Relaxed surfaces of CoPd2Te2 (Ibam)

Miller indices refer to the conventional cell with roughly a = 6.3 Å, b = 11.2 Å, c = 5.2 Å. A slab's termination, or an adsorbate's site, needn't be the most stable one. Unless it was free, the lattice is the bulk crystal's, which may come from another functional.

A (010) slab (4 Co, 8 Pd and 8 Te atoms), relaxed in RPBE:
20
Lattice="5.2939 0 0 0 6.3865 0 0 0 23.1846" pbc="T T F"
Te 0 1.403 7.097
Te 2.647 4.984 7.097
Pd 2.647 2.369 7.693
Pd 0 4.017 7.693
Co 1.323 0 8.761
Co 3.97 0 8.761
Pd 0 2.3 9.984
Pd 2.647 4.087 9.984
Te 2.647 1.371 10.403
Te 0 5.016 10.403
Te 0 1.822 12.782
Te 2.647 4.564 12.782
Pd 2.647 0.893 13.201
Pd 0 5.493 13.201
Co 1.323 3.193 14.424
Co 3.97 3.193 14.424
Pd 0 0.824 15.491
Pd 2.647 5.563 15.491
Te 2.647 1.79 16.088
Te 0 4.596 16.088

A (010) slab with H added as an adsorbate (8 Co, 1 H, 16 Pd and 16 Te atoms), relaxed in RPBE with the first 20 atoms held:
41
Lattice="5.2939 6.3865 0 -5.2939 6.3865 0 0 0 23.1846" pbc="T T F"
Te 0 1.403 5.847
Te -2.647 4.984 5.847
Te 2.647 4.984 5.847
Te 0 7.789 5.847
Pd 0 4.017 6.443
Pd -2.647 8.756 6.443
Pd 2.647 8.756 6.443
Pd 0 10.404 6.443
Co -3.97 6.387 7.511
Co -1.323 6.387 7.511
Co 1.323 6.387 7.511
Co 3.97 6.387 7.511
Pd 0 2.3 8.734
Pd -2.647 4.087 8.734
Pd 2.647 4.087 8.734
Pd 0 8.686 8.734
Te 0 5.016 9.153
Te -2.647 7.757 9.153
Te 2.647 7.757 9.153
Te 0 11.402 9.153
Te -0.02 1.824 11.55
Te 2.647 4.549 11.522
Te -2.647 4.575 11.478
Te 0.02 8.21 11.55
Pd -2.647 7.281 11.934
Pd -0.009 5.496 11.958
Pd 2.647 7.278 11.979
Pd 0.009 11.883 11.958
Co 1.314 3.188 13.176
Co -1.314 9.575 13.176
Co -1.344 3.229 13.25
Co 1.344 9.616 13.25
H -2.647 3.892 14.095
Pd 2.647 5.487 14.238
Pd -0.008 0.816 14.26
Pd -2.647 5.684 14.27
Pd 0.008 7.202 14.26
Te 0.056 4.603 14.885
Te 2.647 8.031 14.897
Te -2.647 8.244 14.886
Te -0.056 10.99 14.885

A (010) slab with H added as an adsorbate (8 Co, 1 H, 16 Pd and 16 Te atoms), relaxed in RPBE with the first 20 atoms held:
41
Lattice="5.2939 6.3865 0 -5.2939 6.3865 0 0 0 23.1846" pbc="T T F"
Te 0 1.403 5.847
Te -2.647 4.984 5.847
Te 2.647 4.984 5.847
Te 0 7.789 5.847
Pd 0 4.017 6.443
Pd -2.647 8.756 6.443
Pd 2.647 8.756 6.443
Pd 0 10.404 6.443
Co -3.97 6.387 7.511
Co -1.323 6.387 7.511
Co 1.323 6.387 7.511
Co 3.97 6.387 7.511
Pd 0 2.3 8.734
Pd -2.647 4.087 8.734
Pd 2.647 4.087 8.734
Pd 0 8.686 8.734
Te 0 5.016 9.153
Te -2.647 7.757 9.153
Te 2.647 7.757 9.153
Te 0 11.402 9.153
Te -2.643 4.578 11.534
Te 2.643 4.578 11.534
Te 0 8.217 11.524
Te 0 1.829 11.564
Pd 0 5.496 11.952
Pd -2.642 7.287 11.968
Pd 2.642 7.287 11.968
Pd 0 11.918 12.001
Co -1.334 3.203 13.187
Co 1.334 3.203 13.187
Co -1.314 9.597 13.156
Co 1.314 9.596 13.156
Pd -2.613 5.559 14.247
Pd 2.612 5.559 14.247
Pd 0 7.225 14.233
Pd 0 0.834 14.369
Te 0 4.603 14.844
Te -2.617 8.191 14.84
Te 2.617 8.191 14.84
Te 0 10.971 14.851
H 0 0.962 15.951

A (010) slab with O2H added as an adsorbate (8 Co, 1 H, 2 O, 16 Pd and 16 Te atoms), relaxed in RPBE with the first 20 atoms held:
43
Lattice="5.2939 6.3865 0 -5.2939 6.3865 0 0 0 23.1846" pbc="T T F"
Te 0 1.403 5.847
Te -2.647 4.984 5.847
Te 2.647 4.984 5.847
Te 0 7.789 5.847
Pd 0 4.017 6.443
Pd -2.647 8.756 6.443
Pd 2.647 8.756 6.443
Pd 0 10.404 6.443
Co -3.97 6.387 7.511
Co -1.323 6.387 7.511
Co 1.323 6.387 7.511
Co 3.97 6.387 7.511
Pd 0 2.3 8.734
Pd -2.647 4.087 8.734
Pd 2.647 4.087 8.734
Pd 0 8.686 8.734
Te 0 5.016 9.153
Te -2.647 7.757 9.153
Te 2.647 7.757 9.153
Te 0 11.402 9.153
Te -2.635 4.564 11.53
Te 2.638 4.569 11.53
Te -0.001 8.205 11.508
Te 0 1.793 11.617
Pd 0.001 5.481 11.951
Pd -2.63 7.275 11.951
Pd 2.63 7.284 11.957
Pd 0.002 11.891 12.009
Co -1.316 9.583 13.147
Co 1.313 9.584 13.146
Co -1.342 3.197 13.208
Co 1.339 3.198 13.201
Pd -2.627 5.555 14.236
Pd 2.618 5.556 14.23
Pd 0.001 7.216 14.225
Pd 0.008 0.873 14.381
Te 0 4.597 14.838
Te -2.594 8.179 14.819
Te 2.591 8.182 14.828
Te 0.001 10.973 14.799
O -0.249 0.85 16.575
O -0.01 2.098 17.247
H 0.897 1.97 17.593
